Relaxed crystal structures

TlPF6 (R-3m), relaxed in r2SCAN+rVV10:
{"group": "R-3m", "cell": {"a": 7.317, "c": 7.298}, "sites": [["Tl", "3a", 0, 0, 0], ["P", "3b", 0, 0, 0.5], ["F", "18h", 0.104, -0.104, 0.6287]]}

Pb2PO3F3 (Cc), relaxed in r2SCAN+rVV10:
{"group": "Cc", "cell": {"a": 13.562, "b": 4.59, "c": 9.023, "beta": 111.52}, "sites": [["Pb", "4a", 0.155, 0.4643, 0.078], ["Pb", "4a", 0.8339, 0.4685, 0.4346], ["P", "4a", 0.0145, 0.0797, 0.2687], ["F", "4a", 0.2567, -0.0423, 0.146], ["F", "4a", 0.7577, -0.062, 0.3929], ["O", "4a", 0.9981, 0.2358, 0.113], ["O", "4a", 0.0056, 0.281, 0.3969], ["O", "4a", 0.1071, 0.8722, 0.323], ["F", "4a", 0.9111, 0.8789, 0.2272]]}

Lu3(PO4)F6 (C222), relaxed in r2SCAN+rVV10:
{"group": "C222", "cell": {"a": 6.019, "b": 9.626, "c": 6.142}, "sites": [["P", "2a", 0, 0, 0], ["Lu", "2b", 0, 0.5, 0], ["Lu", "4k", 0.25, 0.25, 0.3788], ["O", "8l", 0.1675, 0.0937, 0.1216], ["F", "8l", 0.563, 0.1436, 0.2861], ["F", "4h", 0, 0.1238, 0.5]]}

Pb3(PF6)F5 (C2/m), relaxed in r2SCAN+rVV10:
{"group": "C2/m", "cell": {"a": 6.021, "b": 6.657, "c": 10.324, "beta": 92.01}, "sites": [["P", "2a", 0, 0, 0], ["Pb", "2c", 0, 0, 0.5], ["Pb", "4i", 0.4873, 0, 0.2703], ["F", "2d", 0, 0.5, 0.5], ["F", "8j", 0.2499, 0.2576, 0.357], ["F", "4i", 0.2659, 0, -0.0082], ["F", "8j", 0.0172, 0.1699, 0.1119]]}

BaPb2(PF6)F5 (Cmmm), relaxed in r2SCAN+rVV10:
{"group": "Cmmm", "cell": {"a": 6.156, "b": 6.666, "c": 10.401}, "sites": [["Ba", "2a", 0, 0, 0], ["Pb", "4l", 0, 0.5, 0.2329], ["P", "2d", 0, 0, 0.5], ["F", "2b", 0.5, 0, 0], ["F", "4h", 0.2615, 0, 0.5], ["F", "8m", 0.25, 0.25, 0.1507], ["F", "8n", 0, 0.1698, 0.3891]]}

Pb3(PF6)F5 (Amm2), relaxed in r2SCAN+rVV10:
{"group": "Amm2", "cell": {"a": 10.37, "b": 6.698, "c": 6.116}, "sites": [["Pb", "2a", 0, 0, 0], ["Pb", "4c", 0.2322, 0, 0.4483], ["P", "2b", 0.5, 0, 0.8973], ["F", "2a", 0, 0, 0.4132], ["F", "2b", 0.5, 0, 0.1591], ["F", "2b", 0.5, 0, 0.6326], ["F", "8f", 0.1519, 0.2242, 0.1658], ["F", "8f", 0.3888, 0.1692, 0.8946]]}

Pb3PO2F7 (Amm2), relaxed in r2SCAN+rVV10:
{"group": "Amm2", "cell": {"a": 9.133, "b": 6.271, "c": 6.597}, "sites": [["Pb", "2a", 0, 0, 0], ["Pb", "4c", 0.2645, 0, 0.4391], ["P", "2b", 0.5, 0, 0.0051], ["O", "4e", 0.5, 0.2066, 0.1132], ["F", "2a", 0, 0, 0.3923], ["F", "4c", 0.3672, 0, 0.8552], ["F", "8f", 0.1702, 0.2367, 0.1572]]}

Pb3PO2F7 (Pm), relaxed in r2SCAN+rVV10:
{"group": "Pm", "cell": {"a": 4.519, "b": 9.163, "c": 4.54, "beta": 91.65}, "sites": [["Pb", "1a", 0, 0, 0], ["Pb", "2c", 0.4262, 0.2638, 0.4493], ["P", "1b", 0.8275, 0.5, 1.001], ["O", "1b", 0.9094, 0.5, 0.3185], ["O", "1b", 0.5149, 0.5, 0.8943], ["F", "1a", 0.3797, 0, 0.4022], ["F", "2c", 0.9146, 0.1703, 0.3868], ["F", "2c", 0.4321, 0.1655, 0.9267], ["F", "2c", -0.0161, 0.3675, 0.8542]]}

Pb3(PF6)F5 (P1), relaxed in r2SCAN+rVV10:
{"group": "P1", "cell": {"a": 4.543, "b": 4.549, "c": 10.174, "alpha": 90.52, "beta": 92.34, "gamma": 94.66}, "sites": [["P", "1a", 0, 0, 0], ["Pb", "1a", 0.0765, 0.0731, 0.5003], ["Pb", "1a", 0.5027, 0.51, 0.2674], ["Pb", "1a", 0.5353, 0.5259, 0.739], ["F", "1a", 0.4784, 0.4813, 0.5029], ["F", "1a", -0.0038, 0.4957, 0.3534], ["F", "1a", 0.469, 0.0033, 0.3499], ["F", "1a", 0.0225, 0.4475, 0.6614], ["F", "1a", 0.4823, 0.015, 0.6531], ["F", "1a", 0.195, 0.3032, -0.0257], ["F", "1a", -0.1961, -0.3046, 0.0255], ["F", "1a", -0.1113, 0.1348, 0.1358], ["F", "1a", 0.1085, -0.1378, -0.1358], ["F", "1a", 0.2757, -0.1208, 0.0809], ["F", "1a", -0.2771, 0.119, -0.0814]]}

BaPb2(PF6)F5 (P-1), relaxed in r2SCAN+rVV10:
{"group": "P-1", "cell": {"a": 4.555, "b": 4.563, "c": 10.141, "alpha": 90.11, "beta": 92.28, "gamma": 94.03}, "sites": [["Ba", "1a", 0, 0, 0], ["Pb", "2i", 0.4819, 0.4913, 0.7634], ["P", "1b", 0, 0, 0.5], ["F", "1e", 0.5, 0.5, 0], ["F", "2i", 0.0136, 0.4864, 0.1537], ["F", "2i", 0.1021, 0.8725, 0.3605], ["F", "2i", 0.1913, 0.3035, 0.4748], ["F", "2i", 0.2804, 0.8742, 0.5762], ["F", "2i", 0.4862, 0.9918, 0.8473]]}

Pb(PF6)F (P-1), relaxed in LDA:
{"group": "P-1", "cell": {"a": 4.493, "b": 7.138, "c": 6.951, "alpha": 105.97, "beta": 90.51, "gamma": 101.54}, "sites": [["Pb", "2i", 0.3214, 0.2116, 0.1593], ["P", "2i", 0.1463, 0.7111, 0.3105], ["F", "2i", 0.7804, 0.087, 0.0845], ["F", "2i", 0.3566, 0.925, 0.316], ["F", "2i", -0.0615, 0.4952, 0.2982], ["F", "2i", 0.4122, 0.6632, 0.4339], ["F", "2i", 0.8805, 0.7575, 0.1855], ["F", "2i", 0.2892, 0.6109, 0.1031], ["F", "2i", 0.0091, 0.8095, 0.5161]]}

Pb3(PF6)F5 (P1), relaxed in LDA:
{"group": "P1", "cell": {"a": 4.482, "b": 4.487, "c": 10.076, "alpha": 90.8, "beta": 92.33, "gamma": 94.2}, "sites": [["P", "1a", 0, 0, 0], ["Pb", "1a", 0.08, 0.0762, 0.4986], ["Pb", "1a", 0.5045, 0.5096, 0.2666], ["Pb", "1a", 0.5361, 0.5268, 0.7386], ["F", "1a", 0.4779, 0.4793, 0.5024], ["F", "1a", -0.0019, 0.5007, 0.3531], ["F", "1a", 0.4786, 0.0027, 0.35], ["F", "1a", 0.0222, 0.4522, 0.6601], ["F", "1a", 0.4841, 0.0148, 0.653], ["F", "1a", 0.1975, 0.3032, -0.0272], ["F", "1a", -0.1988, -0.3048, 0.0272], ["F", "1a", -0.1135, 0.1433, 0.1355], ["F", "1a", 0.1106, -0.1465, -0.1353], ["F", "1a", 0.2774, -0.1213, 0.0832], ["F", "1a", -0.2791, 0.1193, -0.0835]]}

Pb(PF6)F (P-1), relaxed in r2SCAN+rVV10:
{"group": "P-1", "cell": {"a": 4.55, "b": 7.227, "c": 7.054, "alpha": 106.16, "beta": 90.42, "gamma": 101.89}, "sites": [["Pb", "2i", 0.3241, 0.2117, 0.1586], ["P", "2i", 0.1472, 0.7123, 0.3111], ["F", "2i", 0.7806, 0.0868, 0.0828], ["F", "2i", 0.3591, 0.9238, 0.3158], ["F", "2i", -0.0625, 0.4989, 0.2994], ["F", "2i", 0.4106, 0.6635, 0.4311], ["F", "2i", 0.8844, 0.7596, 0.1891], ["F", "2i", 0.2849, 0.6117, 0.1045], ["F", "2i", 0.0156, 0.811, 0.5157]]}
